Relaxed structures from a DFT study of Ru substituting for Ir at the Σ3 (111)[1-10] symmetric tilt grain boundary in CsCl-type IrAl

They can include metastable forms and reference structures, such as a clean host or a free molecule. Learned potentials proposed many of the starting structures, and made any amorphous part.

A periodic cell (Al64Ir63Ru), relaxed in r2SCAN:
128
Lattice="11.9744 0 0 0 11.9744 0 0 0 11.9744" pbc="T T T"
Ir 3.004 0 0
Ir 5.986 0 0.001
Ir 8.968 0 0.001
Ru 11.973 0 0.001
Ir 2.994 2.996 0
Ir 5.986 2.994 0
Ir 8.977 2.996 0.001
Ir 11.973 3.005 0
Ir 2.993 5.987 0
Ir 5.986 5.987 0
Ir 8.978 5.987 0.001
Ir 11.973 5.987 0.001
Ir 2.994 8.979 0
Ir 5.986 8.98 0.001
Ir 8.977 8.979 0.001
Ir 11.973 8.969 0.001
Al 1.479 1.481 1.481
Al 4.487 1.495 1.496
Al 7.484 1.495 1.496
Al 10.492 1.481 1.481
Al 1.494 4.489 1.496
Al 4.488 4.489 1.497
Al 7.484 4.489 1.497
Al 10.478 4.489 1.496
Al 1.494 7.486 1.496
Al 4.488 7.485 1.497
Al 7.484 7.485 1.497
Al 10.478 7.486 1.496
Al 1.479 10.494 1.481
Al 4.487 10.479 1.496
Al 7.484 10.479 1.496
Al 10.492 10.494 1.481
Ir 2.994 0 2.996
Ir 5.986 0 2.995
Ir 8.977 0 2.996
Ir 11.973 0 3.006
Ir 2.989 2.99 2.991
Ir 5.986 2.993 2.993
Ir 8.983 2.99 2.991
Ir 11.973 2.996 2.996
Ir 2.991 5.987 2.993
Ir 5.986 5.987 2.994
Ir 8.98 5.987 2.993
Ir 11.973 5.987 2.995
Ir 2.989 8.984 2.991
Ir 5.986 8.982 2.993
Ir 8.983 8.984 2.991
Ir 11.973 8.979 2.996
Al 1.494 1.495 4.489
Al 4.488 1.497 4.49
Al 7.484 1.497 4.49
Al 10.478 1.495 4.489
Al 1.495 4.489 4.49
Al 4.487 4.489 4.489
Al 7.484 4.489 4.489
Al 10.476 4.489 4.49
Al 1.495 7.485 4.49
Al 4.487 7.486 4.489
Al 7.484 7.486 4.489
Al 10.476 7.485 4.49
Al 1.494 10.479 4.489
Al 4.488 10.478 4.49
Al 7.484 10.478 4.49
Al 10.478 10.479 4.489
Ir 2.993 0 5.988
Ir 5.986 0 5.988
Ir 8.979 0 5.988
Ir 11.973 0 5.988
Ir 2.991 2.993 5.988
Ir 5.986 2.994 5.988
Ir 8.98 2.993 5.988
Ir 11.973 2.994 5.988
Ir 2.992 5.987 5.988
Ir 5.986 5.987 5.988
Ir 8.98 5.987 5.988
Ir 11.973 5.987 5.988
Ir 2.991 8.982 5.988
Ir 5.986 8.981 5.988
Ir 8.98 8.982 5.988
Ir 11.973 8.98 5.988
Al 1.494 1.495 7.486
Al 4.488 1.497 7.486
Al 7.484 1.497 7.486
Al 10.478 1.495 7.486
Al 1.495 4.489 7.486
Al 4.487 4.489 7.486
Al 7.484 4.489 7.486
Al 10.476 4.489 7.486
Al 1.495 7.485 7.486
Al 4.487 7.486 7.486
Al 7.484 7.486 7.486
Al 10.476 7.485 7.486
Al 1.494 10.479 7.486
Al 4.488 10.478 7.486
Al 7.484 10.478 7.486
Al 10.478 10.479 7.486
Ir 2.994 0 8.979
Ir 5.986 0 8.981
Ir 8.977 0 8.979
Ir 11.973 0 8.97
Ir 2.989 2.99 8.985
Ir 5.986 2.993 8.982
Ir 8.983 2.99 8.985
Ir 11.973 2.996 8.979
Ir 2.991 5.987 8.982
Ir 5.986 5.987 8.982
Ir 8.98 5.987 8.982
Ir 11.973 5.987 8.98
Ir 2.989 8.984 8.985
Ir 5.986 8.982 8.982
Ir 8.983 8.984 8.985
Ir 11.973 8.979 8.979
Al 1.479 1.481 10.494
Al 4.487 1.495 10.48
Al 7.484 1.495 10.48
Al 10.492 1.481 10.494
Al 1.494 4.489 10.48
Al 4.488 4.489 10.478
Al 7.484 4.489 10.478
Al 10.478 4.489 10.48
Al 1.494 7.486 10.48
Al 4.488 7.485 10.478
Al 7.484 7.485 10.478
Al 10.478 7.486 10.48
Al 1.479 10.494 10.494
Al 4.487 10.479 10.48
Al 7.484 10.479 10.48
Al 10.492 10.494 10.495

A periodic cell (Al64Ir63Ru), relaxed in r2SCAN with the first 20 atoms held:
128
Lattice="8.4672 0 0 4.2336 7.3328 0 0 0 28.9184" pbc="T T T"
Al 3.175 0.611 0
Al 7.409 0.611 0
Al 5.292 4.277 0
Al 9.526 4.277 0
Ir 3.175 3.055 1.289
Ir 7.409 3.055 1.289
Ir 5.292 6.722 1.289
Ir 9.526 6.722 1.289
Al 1.058 1.833 1.959
Al 5.292 1.833 1.959
Al 3.175 5.5 1.959
Al 7.409 5.5 1.959
Al 1.058 1.833 26.959
Al 5.292 1.833 26.959
Al 3.175 5.5 26.959
Al 7.409 5.5 26.959
Ir 3.175 3.055 27.63
Ir 7.409 3.055 27.63
Ir 5.292 6.722 27.63
Ir 9.526 6.722 27.63
Ir 3.175 0.612 2.968
Ir 7.409 0.611 2.968
Ir 5.291 4.278 2.968
Ir 9.526 4.277 2.968
Al 3.176 3.056 3.788
Al 7.409 3.057 3.785
Al 5.293 6.722 3.785
Al 9.525 6.722 3.785
Ir 1.059 1.834 4.66
Ir 5.292 1.834 4.66
Ir 3.176 5.5 4.66
Ir 7.409 5.5 4.659
Al 3.176 0.613 5.492
Al 7.41 0.612 5.49
Al 5.292 4.278 5.492
Al 9.527 4.278 5.492
Ir 3.176 3.057 6.382
Ir 7.41 3.059 6.373
Ir 5.295 6.722 6.373
Ir 9.525 6.722 6.373
Al 1.06 1.835 7.23
Al 5.293 1.835 7.231
Al 3.177 5.501 7.231
Al 7.41 5.501 7.231
Ir 3.177 0.612 8.08
Ir 7.411 0.613 8.07
Ir 5.295 4.28 8.08
Ir 9.527 4.28 8.08
Al 3.178 3.058 9.001
Al 7.411 3.058 8.968
Al 5.294 6.724 8.968
Al 9.528 6.724 8.968
Ir 5.3 1.833 9.791
Ir 9.524 1.833 9.791
Ir 7.412 5.502 9.798
Ir 11.645 5.508 9.791
Al 3.178 0.638 10.683
Al 7.412 0.614 10.664
Al 5.274 4.268 10.683
Al 9.549 4.268 10.683
Ru 3.179 3.058 11.518
Ir 7.412 3.061 11.487
Ir 5.297 6.724 11.488
Ir 9.527 6.724 11.487
Al 1.077 1.845 12.475
Al 5.282 1.844 12.476
Al 3.179 5.487 12.476
Al 7.412 5.502 12.472
Ir 3.18 0.589 13.186
Ir 7.414 0.615 13.16
Ir 5.319 4.294 13.185
Ir 9.508 4.294 13.186
Al 3.188 3.062 14.404
Al 7.423 3.05 14.451
Al 5.295 6.736 14.45
Al 9.55 6.735 14.45
Ir 3.183 0.62 15.748
Ir 7.417 0.614 15.746
Ir 5.295 4.278 15.747
Ir 9.539 4.278 15.748
Al 1.066 1.836 16.419
Al 5.298 1.836 16.419
Al 3.182 5.501 16.419
Al 7.416 5.502 16.404
Ir 3.182 3.058 17.433
Ir 7.415 3.059 17.428
Ir 5.3 6.723 17.428
Ir 9.531 6.723 17.428
Al 3.181 0.613 18.245
Al 7.414 0.613 18.242
Al 5.297 4.279 18.244
Al 9.532 4.279 18.244
Ir 1.063 1.834 19.121
Ir 5.299 1.834 19.121
Ir 3.181 5.503 19.121
Ir 7.415 5.501 19.119
Al 3.18 3.057 19.949
Al 7.414 3.057 19.949
Al 5.297 6.723 19.949
Al 9.53 6.723 19.949
Ir 3.18 0.612 20.836
Ir 7.413 0.612 20.837
Ir 5.296 4.279 20.836
Ir 9.53 4.279 20.836
Al 1.062 1.834 21.689
Al 5.296 1.834 21.689
Al 3.179 5.501 21.689
Al 7.413 5.501 21.688
Ir 3.179 3.056 22.541
Ir 7.412 3.056 22.541
Ir 5.295 6.723 22.541
Ir 9.529 6.723 22.541
Al 3.178 0.612 23.428
Al 7.411 0.612 23.427
Al 5.295 4.278 23.428
Al 9.528 4.278 23.428
Ir 1.06 1.834 24.257
Ir 5.294 1.834 24.257
Ir 3.177 5.5 24.257
Ir 7.411 5.5 24.257
Al 3.177 3.056 25.134
Al 7.41 3.056 25.134
Al 5.294 6.722 25.134
Al 9.527 6.722 25.134
Ir 3.176 0.611 25.949
Ir 7.41 0.611 25.949
Ir 5.293 4.278 25.95
Ir 9.526 4.278 25.949

A periodic cell (Al64Ir63Ru), relaxed in r2SCAN with the first 20 atoms held:
128
Lattice="8.4672 0 0 4.2336 7.3328 0 0 0 28.9184" pbc="T T T"
Al 3.175 0.611 0
Al 7.409 0.611 0
Al 5.292 4.277 0
Al 9.526 4.277 0
Ir 3.175 3.055 1.289
Ir 7.409 3.055 1.289
Ir 5.292 6.722 1.289
Ir 9.526 6.722 1.289
Al 1.058 1.833 1.959
Al 5.292 1.833 1.959
Al 3.175 5.5 1.959
Al 7.409 5.5 1.959
Al 1.058 1.833 26.959
Al 5.292 1.833 26.959
Al 3.175 5.5 26.959
Al 7.409 5.5 26.959
Ir 3.175 3.055 27.63
Ir 7.409 3.055 27.63
Ir 5.292 6.722 27.63
Ir 9.526 6.722 27.63
Ir 3.175 0.611 2.97
Ir 7.409 0.612 2.97
Ir 5.292 4.278 2.97
Ir 9.526 4.278 2.97
Al 3.176 3.056 3.786
Al 7.409 3.056 3.786
Al 5.293 6.723 3.786
Al 9.526 6.723 3.786
Ir 1.06 1.834 4.663
Ir 5.292 1.834 4.663
Ir 3.176 5.5 4.663
Ir 7.41 5.501 4.663
Al 3.176 0.612 5.495
Al 7.41 0.613 5.493
Al 5.293 4.279 5.492
Al 9.527 4.279 5.493
Ir 3.177 3.057 6.379
Ir 7.41 3.057 6.378
Ir 5.293 6.723 6.379
Ir 9.527 6.723 6.379
Al 1.061 1.835 7.232
Al 5.293 1.835 7.232
Al 3.177 5.501 7.232
Al 7.411 5.502 7.232
Ir 3.177 0.613 8.088
Ir 7.411 0.614 8.083
Ir 5.295 4.279 8.083
Ir 9.527 4.279 8.083
Al 3.178 3.058 8.973
Al 7.411 3.058 8.973
Al 5.294 6.724 8.973
Al 9.528 6.724 8.973
Ir 1.062 1.836 9.799
Ir 5.295 1.836 9.799
Ir 3.178 5.502 9.799
Ir 7.412 5.503 9.798
Al 3.178 0.614 10.699
Al 7.412 0.612 10.676
Al 5.294 4.281 10.675
Al 9.53 4.281 10.675
Ir 3.179 3.052 11.496
Ir 7.412 3.058 11.494
Ir 5.301 6.728 11.496
Ir 9.524 6.728 11.495
Al 1.071 1.832 12.497
Al 5.286 1.831 12.497
Al 3.18 5.503 12.492
Al 7.413 5.512 12.497
Ru 3.179 0.614 13.212
Ir 7.414 0.619 13.17
Ir 5.3 4.28 13.17
Ir 9.528 4.28 13.169
Al 3.187 3.094 14.454
Al 7.423 3.064 14.463
Al 5.275 6.713 14.454
Al 9.566 6.713 14.455
Ir 3.183 0.615 15.708
Ir 7.416 0.617 15.753
Ir 5.301 4.28 15.752
Ir 9.531 4.28 15.753
Al 1.066 1.835 16.409
Al 5.296 1.835 16.409
Al 3.181 5.503 16.416
Al 7.415 5.504 16.409
Ir 3.181 3.051 17.424
Ir 7.414 3.058 17.428
Ir 5.304 6.728 17.424
Ir 9.525 6.728 17.424
Al 3.18 0.614 18.232
Al 7.414 0.614 18.243
Al 5.298 4.279 18.243
Al 9.53 4.28 18.243
Ir 1.064 1.835 19.118
Ir 5.296 1.835 19.118
Ir 3.18 5.502 19.115
Ir 7.414 5.503 19.118
Al 3.179 3.057 19.947
Al 7.413 3.057 19.947
Al 5.297 6.724 19.947
Al 9.529 6.724 19.947
Ir 3.179 0.613 20.834
Ir 7.413 0.612 20.834
Ir 5.295 4.28 20.834
Ir 9.53 4.28 20.834
Al 1.062 1.835 21.686
Al 5.295 1.835 21.686
Al 3.178 5.501 21.686
Al 7.412 5.501 21.686
Ir 3.178 3.057 22.539
Ir 7.412 3.057 22.539
Ir 5.295 6.723 22.539
Ir 9.529 6.723 22.539
Al 3.177 0.612 23.425
Al 7.411 0.612 23.426
Al 5.294 4.279 23.426
Al 9.528 4.279 23.426
Ir 1.06 1.834 24.255
Ir 5.294 1.834 24.255
Ir 3.177 5.5 24.256
Ir 7.41 5.5 24.255
Al 3.177 3.056 25.133
Al 7.41 3.056 25.133
Al 5.293 6.722 25.133
Al 9.527 6.722 25.133
Ir 3.176 0.611 25.948
Ir 7.409 0.612 25.948
Ir 5.293 4.278 25.948
Ir 9.526 4.278 25.948

A slab (Al64Ir63Ru), relaxed in r2SCAN with the first 20 atoms held:
128
Lattice="8.4672 0 0 4.2336 7.3328 0 0 0 40.12" pbc="T T F"
Al 5.289 1.839 17.598
Al 9.523 1.839 17.598
Al 7.406 5.506 17.598
Al 11.639 5.506 17.598
Ir 3.172 3.061 18.259
Ir 7.406 3.061 18.259
Ir 5.289 6.728 18.259
Ir 9.523 6.728 18.259
Al 3.172 0.617 19.563
Al 7.406 0.617 19.563
Al 5.289 4.283 19.563
Al 9.523 4.283 19.563
Ir 3.172 3.061 20.841
Ir 7.406 3.061 20.841
Ir 5.289 6.728 20.841
Ir 9.523 6.728 20.841
Al 5.289 1.839 21.519
Al 9.523 1.839 21.519
Al 7.406 5.506 21.519
Al 11.639 5.506 21.519
Ir 3.172 0.62 6.494
Ir 7.406 0.62 6.494
Ir 5.289 4.286 6.494
Ir 9.523 4.287 6.494
Al 5.289 1.841 7.07
Al 9.523 1.841 7.07
Al 7.406 5.507 7.07
Al 11.64 5.507 7.07
Ir 3.172 3.063 8.055
Ir 7.406 3.063 8.055
Ir 5.289 6.729 8.055
Ir 9.523 6.729 8.055
Al 3.172 0.618 8.881
Al 7.406 0.618 8.882
Al 5.289 4.285 8.881
Al 9.523 4.285 8.881
Ir 5.289 1.841 9.762
Ir 9.523 1.841 9.762
Ir 7.406 5.507 9.762
Ir 11.639 5.507 9.762
Al 3.172 3.062 10.567
Al 7.406 3.062 10.567
Al 5.289 6.728 10.567
Al 9.523 6.728 10.567
Ir 3.172 0.618 11.479
Ir 7.406 0.618 11.479
Ir 5.289 4.284 11.479
Ir 9.523 4.284 11.479
Al 5.289 1.84 12.321
Al 9.523 1.84 12.321
Al 7.406 5.506 12.321
Al 11.64 5.506 12.321
Ir 3.172 3.062 13.176
Ir 7.406 3.062 13.176
Ir 5.289 6.728 13.176
Ir 9.523 6.728 13.176
Al 3.172 0.618 14.061
Al 7.406 0.618 14.061
Al 5.289 4.284 14.061
Al 9.523 4.284 14.061
Ir 5.289 1.84 14.89
Ir 9.523 1.84 14.89
Ir 7.406 5.506 14.89
Ir 11.639 5.506 14.89
Al 3.172 3.062 15.764
Al 7.406 3.062 15.764
Al 5.289 6.728 15.764
Al 9.523 6.728 15.764
Ir 3.172 0.618 16.581
Ir 7.406 0.618 16.581
Ir 5.289 4.285 16.582
Ir 9.523 4.285 16.581
Ir 3.172 0.618 22.521
Ir 7.406 0.617 22.52
Ir 5.289 4.283 22.52
Ir 9.523 4.283 22.52
Al 3.172 3.06 23.341
Al 7.406 3.061 23.339
Al 5.29 6.726 23.339
Al 9.522 6.726 23.339
Ir 5.289 1.838 24.212
Ir 9.523 1.838 24.212
Ir 7.406 5.505 24.211
Ir 11.639 5.504 24.212
Al 3.172 0.616 25.049
Al 7.406 0.615 25.046
Al 5.289 4.282 25.049
Al 9.523 4.282 25.049
Ir 3.172 3.059 25.929
Ir 7.406 3.061 25.921
Ir 5.29 6.725 25.921
Ir 9.521 6.725 25.921
Al 5.289 1.837 26.792
Al 9.523 1.837 26.792
Al 7.406 5.503 26.793
Al 11.639 5.503 26.792
Ir 3.172 0.613 27.631
Ir 7.406 0.614 27.62
Ir 5.29 4.281 27.631
Ir 9.522 4.281 27.631
Al 3.172 3.058 28.537
Al 7.406 3.058 28.508
Al 5.289 6.725 28.508
Al 9.523 6.725 28.508
Ir 5.293 1.833 29.342
Ir 9.518 1.833 29.342
Ir 11.639 5.507 29.343
Ir 7.406 5.502 29.35
Al 7.406 0.614 30.244
Al 3.172 0.635 30.269
Al 5.272 4.27 30.269
Al 9.54 4.27 30.269
Ru 3.172 3.058 31.029
Ir 7.406 3.059 31.015
Ir 5.291 6.723 31.016
Ir 9.521 6.723 31.016
Al 1.071 1.845 32.12
Al 5.274 1.845 32.121
Al 3.172 5.485 32.119
Al 7.406 5.502 32.121
Ir 7.406 0.615 32.73
Ir 3.172 0.602 32.762
Ir 5.301 4.288 32.762
Ir 9.511 4.288 32.762
Al 7.406 3.035 33.62
Al 3.172 3.056 33.595
Al 5.27 6.734 33.62
Al 9.542 6.734 33.62

A slab (Al64Ir63Ru), relaxed in r2SCAN with the first 20 atoms held:
128
Lattice="8.4672 0 0 4.2336 7.3328 0 0 0 40.12" pbc="T T F"
Al 5.289 1.839 17.598
Al 9.523 1.839 17.598
Al 7.406 5.506 17.598
Al 11.639 5.506 17.598
Ir 3.172 3.061 18.259
Ir 7.406 3.061 18.259
Ir 5.289 6.728 18.259
Ir 9.523 6.728 18.259
Al 3.172 0.617 19.563
Al 7.406 0.617 19.563
Al 5.289 4.283 19.563
Al 9.523 4.283 19.563
Ir 3.172 3.061 20.841
Ir 7.406 3.061 20.841
Ir 5.289 6.728 20.841
Ir 9.523 6.728 20.841
Al 5.289 1.839 21.519
Al 9.523 1.839 21.519
Al 7.406 5.506 21.519
Al 11.639 5.506 21.519
Ir 3.158 0.625 6.481
Ir 7.422 0.625 6.481
Ir 5.29 4.282 6.509
Ir 9.524 4.263 6.481
Al 5.29 1.822 7.089
Al 9.523 1.838 7.097
Al 7.422 5.513 7.089
Al 11.625 5.513 7.088
Ir 3.171 3.059 8.054
Ir 7.409 3.059 8.054
Ir 5.29 6.729 8.054
Ru 9.523 6.727 8.052
Al 3.193 0.605 8.875
Al 7.386 0.605 8.875
Al 5.29 4.283 8.895
Al 9.523 4.307 8.875
Ir 5.29 1.847 9.768
Ir 9.523 1.839 9.761
Ir 3.18 5.501 9.768
Ir 7.4 5.501 9.768
Al 9.523 6.727 10.543
Al 3.173 3.061 10.569
Al 7.406 3.061 10.569
Al 5.29 6.727 10.569
Ir 3.172 0.617 11.481
Ir 7.408 0.617 11.481
Ir 5.29 4.283 11.492
Ir 9.523 4.282 11.481
Al 5.29 1.839 12.321
Al 9.523 1.838 12.321
Al 7.406 5.504 12.321
Al 11.641 5.504 12.321
Ir 3.171 3.06 13.18
Ir 7.408 3.06 13.18
Ir 5.29 6.729 13.18
Ir 9.523 6.727 13.172
Al 3.173 0.616 14.061
Al 7.406 0.616 14.061
Al 5.29 4.283 14.062
Al 9.523 4.283 14.061
Ir 5.289 1.839 14.892
Ir 9.523 1.839 14.894
Ir 7.407 5.506 14.892
Ir 11.639 5.506 14.892
Al 3.172 3.061 15.763
Al 7.407 3.061 15.763
Al 5.289 6.728 15.763
Al 9.523 6.727 15.761
Ir 3.173 0.617 16.584
Ir 7.406 0.617 16.584
Ir 5.289 4.284 16.584
Ir 9.523 4.285 16.584
Ir 3.172 0.617 22.522
Ir 7.406 0.617 22.522
Ir 5.289 4.283 22.521
Ir 9.523 4.283 22.521
Al 3.172 3.059 23.339
Al 7.406 3.059 23.339
Al 5.289 6.726 23.339
Al 9.523 6.726 23.339
Ir 5.289 1.837 24.214
Ir 9.523 1.837 24.214
Ir 7.406 5.504 24.214
Ir 11.639 5.504 24.214
Al 3.172 0.614 25.048
Al 7.406 0.614 25.048
Al 5.289 4.28 25.048
Al 9.523 4.28 25.048
Ir 3.172 3.058 25.925
Ir 7.406 3.058 25.925
Ir 5.289 6.724 25.925
Ir 9.523 6.724 25.925
Al 5.289 1.835 26.792
Al 9.523 1.835 26.792
Al 7.406 5.501 26.792
Al 11.639 5.501 26.792
Ir 3.172 0.612 27.633
Ir 7.406 0.612 27.633
Ir 5.289 4.278 27.633
Ir 9.523 4.278 27.633
Al 3.172 3.056 28.51
Al 7.406 3.056 28.51
Al 5.289 6.722 28.51
Al 9.523 6.722 28.51
Ir 5.289 1.832 29.348
Ir 9.523 1.833 29.348
Ir 7.406 5.499 29.348
Ir 11.639 5.499 29.348
Al 3.172 0.611 30.261
Al 7.406 0.611 30.261
Al 5.289 4.278 30.261
Al 9.523 4.278 30.261
Ir 3.172 3.054 31.019
Ir 7.406 3.054 31.019
Ir 5.289 6.721 31.019
Ir 9.523 6.721 31.019
Al 5.289 1.834 32.159
Al 9.523 1.834 32.159
Al 7.406 5.5 32.159
Al 11.639 5.5 32.159
Ir 3.172 0.613 32.75
Ir 7.406 0.612 32.75
Ir 5.289 4.279 32.75
Ir 9.523 4.279 32.75
Al 3.172 3.053 33.624
Al 7.406 3.053 33.624
Al 5.289 6.72 33.624
Al 9.523 6.72 33.624

A slab (Al64Ir63Ru), relaxed in r2SCAN with the first 20 atoms held:
128
Lattice="8.4672 0 0 4.2336 7.3328 0 0 0 40.12" pbc="T T F"
Al 5.289 1.839 17.598
Al 9.523 1.839 17.598
Al 7.406 5.506 17.598
Al 11.639 5.506 17.598
Ir 3.172 3.061 18.259
Ir 7.406 3.061 18.259
Ir 5.289 6.728 18.259
Ir 9.523 6.728 18.259
Al 3.172 0.617 19.563
Al 7.406 0.617 19.563
Al 5.289 4.283 19.563
Al 9.523 4.283 19.563
Ir 3.172 3.061 20.841
Ir 7.406 3.061 20.841
Ir 5.289 6.728 20.841
Ir 9.523 6.728 20.841
Al 5.289 1.839 21.519
Al 9.523 1.839 21.519
Al 7.406 5.506 21.519
Al 11.639 5.506 21.519
Ru 3.172 0.615 6.411
Ir 7.406 0.625 6.499
Ir 5.296 4.278 6.499
Ir 9.516 4.278 6.499
Al 1.064 1.834 7.093
Al 5.281 1.834 7.093
Al 7.406 5.514 7.093
Al 11.64 5.506 7.074
Ir 3.172 3.05 8.055
Ir 7.406 3.061 8.064
Ir 5.299 6.733 8.055
Ir 9.513 6.733 8.055
Al 3.172 0.617 8.829
Al 7.406 0.611 8.885
Al 5.285 4.286 8.885
Al 9.527 4.286 8.885
Ir 5.289 1.839 9.769
Ir 9.523 1.839 9.769
Ir 7.406 5.506 9.769
Ir 11.64 5.506 9.764
Al 3.172 3.061 10.566
Al 7.406 3.061 10.57
Al 5.289 6.727 10.565
Al 9.523 6.727 10.565
Ir 3.172 0.617 11.473
Ir 7.406 0.618 11.483
Ir 5.29 4.283 11.483
Ir 9.522 4.283 11.483
Al 5.288 1.838 12.323
Al 9.524 1.838 12.323
Al 7.406 5.506 12.323
Al 11.64 5.505 12.32
Ir 3.172 3.061 13.177
Ir 7.406 3.061 13.179
Ir 5.289 6.728 13.177
Ir 9.523 6.728 13.177
Al 3.172 0.617 14.057
Al 7.406 0.618 14.062
Al 5.29 4.283 14.062
Al 9.522 4.283 14.062
Ir 5.289 1.839 14.892
Ir 9.523 1.839 14.892
Ir 7.406 5.507 14.892
Ir 11.64 5.506 14.891
Al 3.172 3.061 15.763
Al 7.406 3.061 15.763
Al 5.289 6.728 15.763
Al 9.523 6.728 15.763
Ir 3.172 0.618 16.582
Ir 7.406 0.618 16.583
Ir 5.289 4.284 16.583
Ir 9.523 4.284 16.583
Ir 3.172 0.617 22.521
Ir 7.406 0.617 22.521
Ir 5.289 4.283 22.521
Ir 9.523 4.283 22.521
Al 3.172 3.059 23.339
Al 7.406 3.059 23.339
Al 5.289 6.726 23.339
Al 9.523 6.726 23.339
Ir 5.289 1.837 24.214
Ir 9.523 1.837 24.214
Ir 7.406 5.504 24.214
Ir 11.639 5.504 24.214
Al 3.172 0.615 25.048
Al 7.406 0.615 25.048
Al 5.289 4.281 25.048
Al 9.523 4.281 25.048
Ir 3.172 3.058 25.925
Ir 7.406 3.058 25.925
Ir 5.289 6.725 25.925
Ir 9.523 6.725 25.925
Al 5.289 1.835 26.792
Al 9.523 1.835 26.792
Al 7.406 5.502 26.792
Al 11.639 5.502 26.792
Ir 3.172 0.612 27.632
Ir 7.406 0.612 27.632
Ir 5.289 4.279 27.632
Ir 9.523 4.279 27.632
Al 3.172 3.056 28.51
Al 7.406 3.056 28.51
Al 5.289 6.723 28.51
Al 9.523 6.723 28.51
Ir 5.289 1.833 29.347
Ir 9.523 1.833 29.347
Ir 7.406 5.499 29.347
Ir 11.639 5.499 29.347
Al 3.172 0.612 30.26
Al 7.406 0.612 30.261
Al 5.289 4.278 30.261
Al 9.523 4.278 30.261
Ir 3.172 3.055 31.019
Ir 7.406 3.055 31.019
Ir 5.289 6.722 31.019
Ir 9.523 6.722 31.019
Al 5.289 1.835 32.159
Al 9.523 1.835 32.159
Al 7.406 5.501 32.159
Al 11.64 5.501 32.159
Ir 3.172 0.613 32.749
Ir 7.406 0.613 32.749
Ir 5.289 4.28 32.749
Ir 9.523 4.279 32.749
Al 3.172 3.054 33.625
Al 7.406 3.054 33.625
Al 5.289 6.72 33.625
Al 9.523 6.72 33.625
